Relaxed point defects in Cu2CdSnTe4 (I-42m)

Each is one defect in a periodic cell, named by the atoms that it adds and removes. Nearby atoms may have rearranged, and its site needn't be the most stable one. Unless it was free, the lattice is the bulk crystal's, which may come from another functional.

One interstitial C atom (CCd6Cu12Sn6Te24, charge -1, atomic moments summing to 0.7 μB), loosely relaxed in r2SCAN+rVV10:
49
Lattice="3.1077 -9.323 -6.1518 3.1077 9.323 -6.1518 9.323 -3.1077 6.1518" pbc="T T T"
Cu 6.511 -2.903 -8.933
Te 4.708 -1.454 -7.87
Te 11.098 -1.331 -7.854
Te 7.786 1.565 -7.857
Te 4.709 4.651 -7.949
Te 7.957 -4.63 -7.732
Sn 6.177 -6.218 -6.265
Cd 9.394 -2.735 -6.213
Cd 15.358 -3.112 -6.083
Sn 6.194 0.091 -6.108
Sn 6.143 6.196 -6.113
Cd 9.31 3.084 -6.022
Te 7.713 -7.709 -4.456
Te 4.632 -4.707 -4.49
Te 10.753 -4.379 -4.44
Te 7.647 -1.533 -4.382
Te 13.873 -1.452 -4.41
Te 4.523 1.534 -4.426
Te 4.724 7.88 -4.392
Te 10.771 1.468 -4.291
Te 7.698 4.685 -4.347
Te 2.149 4.62 -4.109
Cu 9.29 -6.093 -3.239
Cu 6.1 3.089 -3.151
Cu 3.135 -6.27 -3.113
Cu 6.159 -3.19 -3.083
Cu 2.996 -0.09 -3.097
Cu 6.291 -9.269 -3.017
Cu 12.43 -3.056 -3.041
Cu 9.168 -0.03 -2.985
Cu 12.315 3.044 -2.984
Cu 9.278 6.077 -2.855
Te 11.257 -7.541 -2.407
Te 4.578 -1.639 -1.762
Te 1.432 1.473 -1.785
Te 7.72 -4.745 -1.744
Te 10.766 -1.586 -1.73
Te 7.559 1.514 -1.742
Te 10.723 4.43 -1.495
Cd 12.414 -6.243 -0.118
Cd 12.391 0.011 -0.138
Sn 9.563 -8.85 -0.045
Sn 9.281 -3.214 -0.022
Cd 6.121 -0.108 0.044
Sn 8.902 2.974 0.211
Te 10.779 -4.792 1.722
Te 7.675 -1.784 1.738
C 9.368 1.692 1.885
Cu 9.482 -0.19 2.603

One interstitial C atom (CCd6Cu12Sn6Te24, charge +1, atomic moments summing to 0.6 μB), loosely relaxed in r2SCAN+rVV10:
49
Lattice="3.1077 -9.323 -6.1518 3.1077 9.323 -6.1518 9.323 -3.1077 6.1518" pbc="T T T"
Cu 6.191 -3.153 -9.21
Te 10.768 -1.428 -7.958
Te 4.808 4.553 -7.952
Te 7.731 -4.689 -7.859
Te 4.645 -1.566 -7.933
Te 7.83 1.579 -7.433
Cd 9.313 -3.079 -6.169
Sn 12.352 0.044 -6.183
Cd 3.139 3.125 -6.164
Sn 6.236 6.162 -6.167
Sn 6.212 -6.235 -6.111
Cd 15.507 -3.109 -6.119
Sn 6.046 -0.13 -6.005
Te 13.873 -1.535 -4.456
Te 7.823 -7.736 -4.407
Te 4.719 -4.614 -4.401
Te 10.892 -4.641 -4.424
Te 4.632 7.675 -4.437
Te 7.767 -1.55 -4.345
Te 10.914 1.521 -4.309
Te 4.621 1.56 -4.321
Te 7.707 4.693 -4.316
C 4.542 -7.9 -3.439
Cu 5.998 -9.14 -3.19
Cu 3.32 -6.434 -3.189
Cu 9.371 -6.204 -3.074
Cu 12.409 -3.101 -3.056
Cu 6.232 -3.103 -2.999
Cu 3.075 -0.009 -3.006
Cu 9.315 -0.008 -3.006
Cu 6.191 3.091 -3.005
Cu 12.499 3.055 -2.996
Cu 9.27 6.263 -3.01
Te 10.868 -7.786 -1.737
Te 7.847 -4.629 -1.737
Te 4.652 -1.565 -1.708
Te 10.87 -1.57 -1.71
Te 1.55 1.562 -1.69
Te 7.776 1.566 -1.714
Te 10.861 4.639 -1.744
Cd 12.395 -6.205 0.014
Cd 6.256 -0.03 0.026
Sn 9.322 3.116 0.011
Sn 9.344 -3.087 0.058
Cd 6.481 -5.935 0.273
Te 10.863 1.555 1.736
Te 10.866 -4.659 1.796
Te 7.789 -1.57 1.81
Cu 9.349 0.004 3.11

One interstitial Ni atom (Cd16Cu32NiSn16Te64), loosely relaxed in r2SCAN+rVV10:
129
Lattice="0 -12.4307 -12.3037 -12.4307 0 -12.3037 12.4307 0 -12.3037" pbc="T T T"
Cu -3.068 -12.387 -33.801
Te 1.558 -10.877 -32.503
Sn 0.01 -12.423 -30.769
Cd -3.08 -9.317 -30.759
Te -1.522 -10.888 -29.012
Te 4.689 -10.885 -29.006
Te 1.551 -7.741 -29.009
Cu -3.095 -12.413 -27.673
Cu 3.119 -12.424 -27.685
Cu -6.208 -9.318 -27.682
Cu 0.024 -9.324 -27.69
Cu 6.23 -9.328 -27.667
Cu 3.11 -6.204 -27.665
Te -1.583 -7.799 -26.39
Te -4.643 -10.855 -26.349
Te 1.589 -10.855 -26.35
Te 7.791 -10.876 -26.337
Te 4.658 -7.778 -26.347
Te 1.564 -4.641 -26.341
Cd -0.01 -6.278 -24.652
Cd -12.41 -12.415 -24.594
Cd -6.207 -12.424 -24.602
Cd 0.014 -12.414 -24.602
Sn -3.114 -9.306 -24.601
Sn 3.12 -9.313 -24.591
Te 4.665 -10.87 -22.859
Te -7.767 -10.843 -22.867
Te -1.558 -10.842 -22.862
Te 10.888 -10.843 -22.856
Te 1.566 -7.769 -22.858
Te 7.796 -7.776 -22.856
Te -4.63 -7.736 -22.859
Te -1.444 -4.624 -22.853
Te 4.662 -4.639 -22.861
Te 1.597 -1.543 -22.856
Ni -3.794 -3.832 -22.47
Cu -6.127 -3.113 -21.564
Cu -9.302 -12.405 -21.532
Cu -3.089 -12.421 -21.541
Cu -12.403 -9.309 -21.532
Cu -6.195 -9.299 -21.55
Cu -0.006 -9.294 -21.519
Cu 6.227 -9.322 -21.538
Cu 3.125 -6.214 -21.544
Cu -3.109 -6.114 -21.54
Cu 0.069 -3.072 -21.49
Te -4.654 -10.868 -20.221
Te 1.548 -10.878 -20.211
Te 7.77 -10.871 -20.194
Te -7.757 -7.763 -20.214
Te 4.679 -7.764 -20.217
Te -1.558 -7.714 -20.212
Te 10.91 -7.745 -20.209
Te 1.581 -4.673 -20.19
Te 7.77 -4.665 -20.2
Te -1.529 -1.542 -20.205
Te 4.694 -1.525 -20.209
Te -4.635 -4.622 -20.102
Sn -6.202 -12.4 -18.474
Sn 0.012 -12.419 -18.46
Sn 6.224 -12.42 -18.463
Cd -3.097 -9.302 -18.456
Cd 3.115 -9.318 -18.452
Sn 0.012 -6.203 -18.461
Sn 6.218 -6.216 -18.476
Cd -9.297 -3.102 -18.459
Cd 3.124 -3.08 -18.451
Cd -9.314 -9.316 -18.44
Sn -6.234 -6.237 -18.44
Cd -3.048 -3.047 -18.373
Te -1.532 -10.883 -16.712
Te 4.685 -10.885 -16.709
Te -4.672 -7.764 -16.692
Te 7.752 -7.766 -16.734
Te 1.547 -7.748 -16.71
Te -7.758 -4.675 -16.694
Te -1.514 -4.686 -16.68
Te 4.67 -4.687 -16.73
Te 10.92 -4.668 -16.724
Te -4.684 -1.511 -16.682
Te 1.546 -1.527 -16.709
Te 7.765 -1.512 -16.727
Cu 6.212 -3.095 -15.452
Cu -3.095 -12.417 -15.382
Cu 0.012 -9.317 -15.385
Cu -3.103 -6.226 -15.372
Cu 3.118 -6.217 -15.374
Cu 9.349 -6.232 -15.447
Cu -12.412 -3.097 -15.384
Cu -6.216 -3.108 -15.376
Cu 0.022 -3.1 -15.373
Cu -9.309 0.001 -15.385
Te 7.787 -4.654 -14.173
Te 1.582 -10.859 -14.057
Te -4.635 -4.642 -14.055
Te 4.643 -1.597 -14.084
Te 10.885 -1.551 -14.058
Te -1.556 -7.786 -14.047
Te 4.675 -7.763 -14.042
Te 1.581 -4.649 -14.046
Te -7.776 -1.563 -14.048
Te -1.55 -1.556 -14.048
Sn 9.314 -3.131 -12.415
Sn -3.1 -9.32 -12.299
Sn 3.122 -9.309 -12.315
Cd -6.202 -6.209 -12.302
Cd 0.006 -6.207 -12.299
Cd 6.274 -6.157 -12.331
Sn -9.316 -3.101 -12.3
Sn -3.098 -3.096 -12.308
Sn 3.117 -3.109 -12.296
Cd 6.155 -0.017 -12.342
Te 1.586 -7.77 -10.564
Te -1.56 -4.636 -10.558
Te 4.684 -4.637 -10.562
Te -4.635 -1.56 -10.556
Te 1.584 -1.558 -10.553
Te 7.813 -1.471 -10.56
Cu -3.097 -6.203 -9.227
Cu 3.128 -6.205 -9.244
Cu -6.198 -3.102 -9.227
Cu 0.009 -3.097 -9.232
Cu 3.132 -0.002 -9.215
Te 1.566 -4.662 -7.914
Te 4.715 -1.557 -7.912
Te -1.528 -1.531 -7.901
Sn 0.027 -6.204 -6.169
Cd -3.093 -3.096 -6.148
Te 1.553 -1.535 -4.414

One interstitial Ni atom (Cd16Cu32NiSn16Te64, charge +1, atomic moments summing to 0.8 μB), relaxed in r2SCAN+rVV10:
129
Lattice="0 -12.4307 -12.3037 -12.4307 0 -12.3037 12.4307 0 -12.3037" pbc="T T T"
Cu -3.063 -12.392 -33.782
Te 1.564 -10.876 -32.506
Sn -6.203 -12.424 -30.762
Cd -3.082 -9.316 -30.758
Sn 0.026 -12.408 -30.748
Te -1.526 -10.879 -29.005
Te 4.688 -10.877 -29.012
Te 1.556 -7.744 -29.01
Cu -9.314 -12.427 -27.685
Cu -3.092 -12.414 -27.668
Cu 3.124 -12.418 -27.682
Cu -6.208 -9.323 -27.685
Cu 0.023 -9.317 -27.681
Cu 3.11 -6.207 -27.664
Te -4.64 -10.852 -26.35
Te 1.587 -10.854 -26.351
Te -1.57 -7.786 -26.377
Te 4.663 -7.777 -26.353
Te 7.798 -10.869 -26.342
Te 1.567 -4.636 -26.346
Cd -12.423 -12.42 -24.6
Cd -6.204 -12.42 -24.602
Cd 0.012 -12.416 -24.604
Sn -3.104 -9.308 -24.601
Sn 3.12 -9.311 -24.595
Cd 0.003 -6.255 -24.641
Te 4.664 -10.863 -22.858
Te -7.77 -10.85 -22.864
Te -1.555 -10.848 -22.861
Te 10.885 -10.849 -22.855
Te 1.566 -7.766 -22.86
Te 7.79 -7.774 -22.856
Te -4.637 -7.744 -22.864
Te -1.473 -4.609 -22.856
Te 4.662 -4.639 -22.858
Te 1.582 -1.55 -22.861
Ni -3.853 -3.85 -22.485
Cu -9.307 -12.415 -21.532
Cu -3.091 -12.423 -21.538
Cu -12.406 -9.312 -21.53
Cu -6.198 -9.307 -21.544
Cu -0.001 -9.3 -21.522
Cu 6.223 -9.317 -21.533
Cu 3.125 -6.214 -21.54
Cu -3.106 -6.13 -21.549
Cu -6.128 -3.115 -21.542
Cu 0.056 -3.072 -21.486
Te -4.655 -10.872 -20.218
Te 1.554 -10.881 -20.214
Te 7.767 -10.868 -20.194
Te -7.754 -7.759 -20.218
Te 4.681 -7.756 -20.211
Te -1.553 -7.716 -20.217
Te 10.908 -7.747 -20.209
Te 1.575 -4.673 -20.196
Te 7.77 -4.668 -20.205
Te -1.514 -1.528 -20.183
Te 4.69 -1.529 -20.211
Te -4.617 -4.629 -20.094
Sn -6.206 -12.404 -18.47
Sn 0.011 -12.418 -18.464
Cd -3.101 -9.299 -18.466
Cd 3.113 -9.317 -18.457
Sn -12.401 -6.209 -18.471
Sn 0.009 -6.202 -18.46
Sn 6.221 -6.211 -18.467
Cd -9.302 -3.099 -18.464
Cd 3.117 -3.082 -18.457
Cd -9.313 -9.313 -18.448
Sn -6.249 -6.238 -18.427
Cd -3.04 -3.044 -18.367
Te -1.533 -10.874 -16.721
Te 4.679 -10.887 -16.713
Te -4.667 -7.759 -16.695
Te 1.546 -7.75 -16.714
Te 7.755 -7.767 -16.729
Te -7.763 -4.663 -16.688
Te -1.513 -4.684 -16.677
Te 4.663 -4.68 -16.731
Te 10.915 -4.67 -16.73
Te -4.678 -1.513 -16.679
Te 1.556 -1.528 -16.702
Te 7.764 -1.518 -16.728
Cu -3.097 -12.415 -15.391
Cu -6.199 -9.327 -15.365
Cu 0.01 -9.318 -15.385
Cu -3.101 -6.221 -15.367
Cu 3.112 -6.214 -15.379
Cu 9.351 -6.234 -15.438
Cu -6.209 -3.104 -15.366
Cu 0.024 -3.1 -15.37
Cu 6.209 -3.095 -15.441
Te 7.774 -4.668 -14.172
Te 1.573 -10.862 -14.056
Te 4.663 -7.774 -14.056
Te -1.548 -1.557 -14.051
Te 4.655 -1.583 -14.079
Te 10.887 -1.551 -14.077
Te -1.549 -7.781 -14.048
Te -4.635 -4.642 -14.049
Te 1.584 -4.645 -14.045
Te -7.771 -1.554 -14.049
Sn 9.299 -3.119 -12.428
Sn -3.098 -9.313 -12.296
Sn 3.119 -9.314 -12.312
Cd -6.206 -6.208 -12.301
Cd 0.009 -6.205 -12.299
Cd 6.255 -6.179 -12.332
Sn -9.308 -3.099 -12.301
Sn -3.095 -3.096 -12.305
Sn 3.122 -3.102 -12.298
Cd 6.165 0.001 -12.337
Te 1.584 -7.77 -10.562
Te -1.558 -4.639 -10.557
Te 4.692 -4.634 -10.563
Te -4.637 -1.559 -10.558
Te 1.579 -1.557 -10.558
Te 7.821 -1.469 -10.555
Cu -3.095 -6.207 -9.228
Cu 3.135 -6.201 -9.243
Cu -6.199 -3.101 -9.227
Cu 0.012 -3.1 -9.232
Cu 3.132 -0.006 -9.22
Te 1.567 -4.663 -7.915
Te 4.718 -1.556 -7.913
Te -1.528 -1.533 -7.906
Cd -3.098 -3.098 -6.157
Te 1.556 -1.531 -4.417
Cu 0.02 -3.101 -3.091

One interstitial B atom (BCd6Cu12Sn6Te24, charge +3), loosely relaxed in r2SCAN+rVV10:
49
Lattice="3.1077 -9.323 -6.1518 3.1077 9.323 -6.1518 9.323 -3.1077 6.1518" pbc="T T T"
Cu 9.245 -0.009 -9.309
Cu 6.448 -2.971 -8.98
Te 10.84 -1.477 -7.964
Te 7.846 -4.734 -7.893
Te 4.622 -1.632 -7.878
Te 7.716 1.491 -7.943
Te 4.692 4.677 -7.946
Sn 6.212 -6.176 -6.157
Cd 9.314 -3.017 -6.191
Sn 6.224 -0.052 -6.204
Sn 12.396 -0.024 -6.179
Cd 9.322 3.003 -6.238
Cd 3.083 -3.173 -6.098
Cd 3.452 3.093 -6.077
Sn 6.193 6.17 -6.14
Te 7.86 4.652 -4.472
Te 4.628 7.743 -4.472
Te 7.684 -7.703 -4.352
Te 4.686 -4.682 -4.399
Te 7.717 -1.562 -4.415
Te 13.991 -1.465 -4.41
Te 10.902 1.557 -4.441
Te 10.78 -4.559 -4.338
Te 4.741 1.399 -4.328
Cu 12.738 -3.336 -3.395
Cu 6.081 3.266 -3.389
Cu 9.274 0.047 -3.277
Cu 3.14 -6.2 -3.059
Cu 9.331 -6.244 -3.077
Cu 6.228 -3.142 -3.095
Cu 12.435 3.071 -3.095
Cu 3.116 -0.054 -3.01
Cu 9.136 6.093 -2.853
Te 10.982 4.75 -1.856
Te 7.749 -4.71 -1.819
Te 4.628 -1.677 -1.779
Te 10.837 -7.769 -1.722
Te 1.64 1.564 -1.75
Te 10.587 -1.27 -1.379
Te 8.01 1.36 -1.385
Cd 12.432 -12.335 -0.007
Sn 9.283 -3.36 0.025
Cd 5.852 -0.018 0.026
B 9.307 0.047 0.045
Sn 9.323 3.472 -0.017
Te 10.626 1.415 1.448
Te 8.007 -1.301 1.488
Te 10.902 -4.685 1.812
Cu 9.362 0.03 3.304

One interstitial B atom (BCd6Cu12Sn6Te24, charge +1), loosely relaxed in r2SCAN+rVV10:
49
Lattice="3.1077 -9.323 -6.1518 3.1077 9.323 -6.1518 9.323 -3.1077 6.1518" pbc="T T T"
Cu 6.143 -3.117 -9.2
Cu 6.305 3.123 -9.121
Te 7.889 1.418 -8.002
Te 7.706 -4.699 -7.916
Te 4.656 -1.526 -7.873
Te 4.835 4.805 -7.825
Te 10.869 -1.632 -7.693
Sn 6.138 -6.212 -6.173
Sn 6.243 0.045 -6.205
Cd 3.179 3.232 -6.213
Cd 3.1 -3.086 -6.131
Cd 9.146 -3.268 -6.019
Te 4.687 1.588 -4.473
Te 7.793 -7.673 -4.441
Te 4.682 -4.65 -4.4
Te 10.925 -4.642 -4.364
Te 7.776 -1.456 -4.407
Te 10.914 1.589 -4.358
Te 7.726 4.514 -4.433
Te 4.513 7.769 -4.44
Te 14.01 -1.478 -4.335
Cu 6.506 -9.632 -3.368
Cu 3.15 0.024 -3.158
Cu 6.258 -3.075 -3.14
Cu 9.349 -6.171 -3.033
Cu 12.459 -3.057 -3.037
Cu 9.356 0.038 -3.045
Cu 6.185 3.055 -3.015
Cu 12.481 3.125 -2.998
Te 10.875 -7.773 -1.758
Te 7.777 -4.612 -1.763
Te 4.721 -1.507 -1.844
Te 1.581 1.534 -1.787
Te 10.81 4.698 -1.804
Te 10.89 -1.521 -1.72
Te 7.8 1.572 -1.722
Cd 12.335 -12.346 -0.051
Cd 6.266 -6.29 -0.08
Sn 9.348 -3.108 -0.024
Cd 6.201 0.003 -0.009
Sn 9.309 3.149 -0.007
Sn 9.397 -9.234 0.082
Sn 3.298 -2.886 0.131
Te 7.807 -1.547 1.741
Te 10.842 1.577 1.712
Te 10.856 -4.629 1.752
B 4.726 -1.744 2.06
Cu 6.057 -3.055 2.937
Cu 9.354 0.018 3.109

One interstitial B atom (BCd6Cu12Sn6Te24, charge -1), loosely relaxed in r2SCAN+rVV10:
49
Lattice="3.1077 -9.323 -6.1518 3.1077 9.323 -6.1518 9.323 -3.1077 6.1518" pbc="T T T"
Cu 6.216 3.01 -9.251
Cu 6.493 -2.949 -8.912
Te 4.712 4.682 -7.994
Te 4.679 -1.482 -7.891
Te 11.09 -1.305 -7.858
Te 7.778 1.556 -7.839
Te 7.964 -4.641 -7.708
Sn 6.201 -6.228 -6.232
Cd 9.377 -2.691 -6.229
Sn 6.185 0.049 -6.131
Sn 6.136 6.202 -6.121
Cd 15.325 -3.118 -6.046
Cd 9.292 3.086 -6.003
Te 4.626 -4.749 -4.455
Te 10.712 -4.372 -4.505
Te 4.525 1.511 -4.463
Te 7.708 -7.727 -4.421
Te 7.616 -1.551 -4.379
Te 13.832 -1.474 -4.387
Te 4.683 7.845 -4.382
Te 10.715 1.448 -4.273
Te 7.706 4.725 -4.347
Te 2.255 4.457 -4.148
Cu 9.271 -6.07 -3.26
Cu 6.076 3.12 -3.195
Cu 6.153 -3.218 -3.066
Cu 12.385 -3.101 -3.066
Cu 3.024 -0.135 -3.114
Cu 6.247 -9.287 -3.02
Cu 9.108 -0.027 -2.968
Cu 12.269 3.036 -3.015
Cu 9.312 6.157 -2.898
Te 11.313 -7.448 -2.423
Te 10.727 -1.608 -1.777
Te 7.511 1.548 -1.77
Te 7.723 -4.75 -1.714
Te 4.607 -1.639 -1.74
Te 1.493 1.411 -1.715
Te 10.719 4.474 -1.542
Cd 12.443 -0.061 -0.261
Cd 12.451 -6.249 -0.062
Sn 9.542 -8.838 -0.009
Sn 9.279 -3.194 -0.01
Cd 6.138 -0.076 0.049
Sn 8.902 3.022 0.123
Te 10.759 -4.803 1.723
Te 7.757 -1.673 1.758
B 9.496 1.819 1.923
Cu 9.579 -0.142 2.78

One interstitial B atom (BCd6Cu12Sn6Te24, charge -3), relaxed in r2SCAN+rVV10:
49
Lattice="3.1077 -9.323 -6.1518 3.1077 9.323 -6.1518 9.323 -3.1077 6.1518" pbc="T T T"
Cu 6.096 -3.288 -9.32
Te 4.708 -1.68 -7.861
Te 8.114 1.506 -7.927
Te 10.475 -1.857 -7.844
Te 5.019 4.939 -7.616
Cd 3.238 3.222 -6.398
Sn 6.296 0.058 -6.304
Sn 5.98 -6.208 -6.232
Sn 12.586 -0.229 -6.121
Cd 8.935 -3.408 -6.013
Te 7.736 -7.624 -4.54
Te 10.948 -4.618 -4.457
Te 4.613 1.49 -4.544
Te 7.803 4.244 -4.545
Te 4.694 -4.58 -4.366
Te 7.768 -1.446 -4.427
Te 11.191 1.58 -4.375
Te 4.401 7.76 -4.45
Te 14.301 -1.454 -4.156
Cu 6.408 -9.483 -3.359
Cu 12.657 -3.175 -3.151
Cu 2.998 0.012 -3.189
Cu 9.576 -0.034 -3.247
Cu 9.277 -6.071 -3.103
Cu 6.191 2.889 -3.102
Cu 6.253 -3.02 -3.045
Cu 9.011 5.939 -3.044
Cu 12.594 3.094 -2.834
Cu 3.336 -6.083 -2.747
Te 11.095 -1.598 -1.927
Te 7.96 1.482 -1.866
Te 1.395 1.555 -1.91
Te 4.57 4.466 -1.855
Te 4.593 -1.485 -1.845
Te 10.808 -7.573 -1.666
Te 7.935 -4.385 -1.693
Te 10.843 4.687 -1.745
Cd 6.145 0.174 -0.27
Cd 6.646 -6.26 -0.081
Cd 12.322 -12.312 -0.005
Sn 9.314 3.1 -0.042
Cd 12.363 -6.136 0.121
Sn 9.356 -2.599 0.138
Sn 3.608 -2.669 0.555
Te 10.738 1.384 1.623
Te 10.72 -4.607 1.716
Te 7.062 -1.335 1.945
B 4.844 -1.647 2.291
Cu 9.026 0.07 3.124

One interstitial B atom (BCd6Cu12Sn6Te24, charge -2, atomic moments summing to 0.7 μB), loosely relaxed in r2SCAN+rVV10:
49
Lattice="3.1077 -9.323 -6.1518 3.1077 9.323 -6.1518 9.323 -3.1077 6.1518" pbc="T T T"
Cu 6.205 3.027 -9.232
Cu 6.513 -2.933 -8.909
Te 4.686 4.676 -7.96
Te 4.695 -1.471 -7.884
Te 11.118 -1.285 -7.849
Te 7.787 1.568 -7.844
Te 8.058 -4.556 -7.725
Sn 6.179 -6.224 -6.308
Cd 3.15 -3.162 -6.224
Cd 9.415 -2.661 -6.218
Cd 15.313 -3.133 -6.057
Sn 6.194 0.064 -6.119
Sn 6.138 6.216 -6.121
Cd 9.31 3.103 -6.019
Te 10.723 -4.368 -4.493
Te 7.72 -7.721 -4.414
Te 4.61 -4.724 -4.428
Te 7.627 -1.548 -4.372
Te 13.841 -1.475 -4.381
Te 4.531 1.507 -4.429
Te 7.724 4.729 -4.364
Te 4.684 7.859 -4.387
Te 10.714 1.453 -4.282
Te 2.252 4.442 -4.085
Cu 9.285 -6.076 -3.25
Cu 2.991 -0.167 -3.152
Cu 6.097 3.131 -3.19
Cu 6.153 -3.204 -3.063
Cu 12.39 -3.092 -3.052
Cu 6.256 -9.282 -3.02
Cu 9.115 -0.022 -2.965
Cu 12.265 3.034 -3.011
Cu 9.311 6.152 -2.884
Te 11.325 -7.458 -2.415
Te 4.592 -1.625 -1.751
Te 10.737 -1.598 -1.762
Te 1.374 1.299 -1.792
Te 7.511 1.543 -1.763
Te 7.729 -4.742 -1.731
Te 10.701 4.452 -1.527
Cd 12.431 -0.055 -0.209
Sn 9.57 -8.824 -0.006
Sn 9.277 -3.199 -0.006
Cd 6.097 -0.06 0.048
Sn 8.902 3.007 0.142
Te 10.756 -4.851 1.689
Te 7.708 -1.684 1.725
B 9.489 1.783 1.921
Cu 9.536 -0.186 2.735

One interstitial B atom (BCd6Cu12Sn6Te24, atomic moments summing to 0.6 μB), loosely relaxed in r2SCAN+rVV10:
49
Lattice="3.1077 -9.323 -6.1518 3.1077 9.323 -6.1518 9.323 -3.1077 6.1518" pbc="T T T"
Cu 6.12 -3.138 -9.236
Te 7.883 1.456 -7.98
Te 4.642 -1.56 -7.869
Te 10.724 -1.694 -7.782
Te 4.903 4.902 -7.737
Cd 3.222 3.256 -6.265
Sn 6.157 -6.231 -6.181
Sn 6.245 0.019 -6.218
Cd 3.102 -3.11 -6.086
Cd 9.083 -3.344 -6.016
Te 4.663 1.554 -4.504
Te 7.78 4.431 -4.48
Te 4.412 7.812 -4.474
Te 7.785 -7.732 -4.438
Te 4.716 -4.659 -4.383
Te 10.936 -4.651 -4.391
Te 7.794 -1.465 -4.414
Te 14.052 -1.442 -4.295
Te 10.982 1.63 -4.321
Cu 6.322 -9.535 -3.292
Cu 9.12 6.248 -3.235
Cu 9.374 -6.217 -3.069
Cu 6.291 -3.082 -3.117
Cu 12.485 -3.065 -3.068
Cu 3.149 0.018 -3.124
Cu 9.391 0.048 -3.087
Cu 6.188 3.019 -3.077
Cu 3.187 -6.126 -2.911
Cu 12.515 3.166 -2.916
Te 7.841 -4.619 -1.773
Te 4.734 -1.515 -1.823
Te 10.923 -1.512 -1.758
Te 1.565 1.553 -1.81
Te 4.597 4.591 -1.825
Te 10.787 4.747 -1.811
Te 10.914 -7.773 -1.743
Te 7.817 1.567 -1.75
Cd 12.288 -12.29 -0.072
Cd 6.356 -6.315 -0.086
Sn 9.391 -3.081 -0.018
Cd 6.235 0.018 -0.034
Sn 9.329 3.152 -0.036
Sn 9.37 -9.285 0.066
Sn 3.412 -2.772 0.312
Te 7.762 -1.581 1.715
Te 10.832 1.542 1.671
Te 10.868 -4.63 1.773
B 4.568 -1.722 2.214
Cu 9.307 -0.008 3.045

One interstitial B atom (BCd6Cu12Sn6Te24, charge +2, atomic moments summing to 0.6 μB), relaxed in r2SCAN+rVV10:
49
Lattice="3.1077 -9.323 -6.1518 3.1077 9.323 -6.1518 9.323 -3.1077 6.1518" pbc="T T T"
Cu 9.231 0.006 -9.306
Cu 6.384 -3.034 -9.054
Te 10.832 -1.457 -7.956
Te 7.823 -4.736 -7.906
Te 4.637 -1.627 -7.907
Te 7.711 1.509 -7.927
Te 4.656 4.663 -7.926
Cd 9.323 -3.041 -6.203
Sn 6.227 -0.07 -6.2
Sn 12.397 -0.002 -6.168
Cd 9.301 3.02 -6.196
Sn 6.178 6.168 -6.154
Sn 6.23 -6.196 -6.144
Cd 3.104 -3.17 -6.131
Cd 3.428 3.061 -6.041
Te 7.834 4.684 -4.455
Te 4.623 7.731 -4.461
Te 7.712 -7.729 -4.36
Te 4.694 -4.682 -4.403
Te 7.725 -1.584 -4.427
Te 14.002 -1.459 -4.416
Te 10.881 1.549 -4.419
Te 10.753 -4.489 -4.282
Te 4.768 1.384 -4.319
Cu 12.704 -3.268 -3.338
Cu 9.261 0.023 -3.262
Cu 6.116 3.233 -3.34
Cu 3.132 -6.18 -3.054
Cu 9.348 -6.249 -3.075
Cu 6.246 -3.152 -3.08
Cu 12.414 3.076 -3.094
Cu 3.097 -0.06 -3.039
Cu 9.161 6.183 -2.92
Te 10.976 4.816 -1.908
Te 7.745 -4.738 -1.79
Te 4.611 -1.688 -1.79
Te 10.852 -7.784 -1.732
Te 1.648 1.548 -1.723
Te 10.597 -1.282 -1.396
Te 7.984 1.367 -1.424
Cd 12.426 -12.363 -0.011
Sn 9.288 -3.347 0.026
Cd 5.89 -0.015 -0.03
B 9.32 0.073 0.03
Sn 9.335 3.48 0.014
Te 8.021 -1.288 1.485
Te 10.683 1.382 1.498
Te 10.91 -4.717 1.786
Cu 9.383 0.013 3.292

One interstitial Co atom (Cd6CoCu12Sn6Te24, charge +3, atomic moments summing to 3.6 μB), loosely relaxed in r2SCAN+rVV10:
49
Lattice="3.1077 -9.323 -6.1518 3.1077 9.323 -6.1518 9.323 -3.1077 6.1518" pbc="T T T"
Cu 6.247 -3.141 -9.221
Cu 9.289 -0.009 -9.249
Te 7.794 -4.692 -7.894
Te 4.691 -1.594 -7.879
Te 10.862 -1.531 -7.922
Te 7.751 1.534 -7.912
Te 4.696 4.683 -7.942
Cd 3.145 -9.268 -6.162
Sn 6.186 -6.183 -6.181
Sn 12.405 -0.002 -6.164
Cd 9.329 3.07 -6.161
Cd 9.287 -3.056 -6.144
Sn 6.227 -0.006 -6.15
Cd 3.265 3.127 -6.133
Sn 6.205 6.199 -6.148
Te 7.694 -7.722 -4.391
Te 4.685 -4.655 -4.404
Te 10.843 -4.625 -4.366
Te 7.786 -1.491 -4.357
Te 13.986 -1.521 -4.412
Te 4.7 1.517 -4.371
Te 10.886 1.535 -4.388
Te 7.775 4.653 -4.428
Te 4.65 7.743 -4.421
Cu 3.131 -6.207 -3.099
Cu 9.298 -6.216 -3.084
Cu 12.54 -3.18 -3.136
Cu 6.232 -3.083 -3.105
Cu 3.099 0.015 -3.056
Cu 6.241 3.099 -3.091
Cu 9.257 6.174 -3.025
Cu 9.381 -0.001 -2.942
Te 10.846 -7.769 -1.753
Te 7.747 -4.657 -1.782
Te 4.632 -1.592 -1.766
Te 1.552 1.616 -1.799
Te 10.934 4.701 -1.796
Te 10.962 -1.596 -1.717
Te 7.837 1.559 -1.631
Co 9.274 -0.311 -0.078
Cd 12.408 -6.23 0.011
Sn 9.298 -3.185 -0.018
Cd 6.044 0.021 0.007
Sn 9.336 3.304 -0.008
Te 10.814 1.572 1.642
Te 7.743 -1.553 1.734
Te 10.874 -4.627 1.762
Cu 9.34 -6.218 3.041
Cu 9.293 0.037 3.004
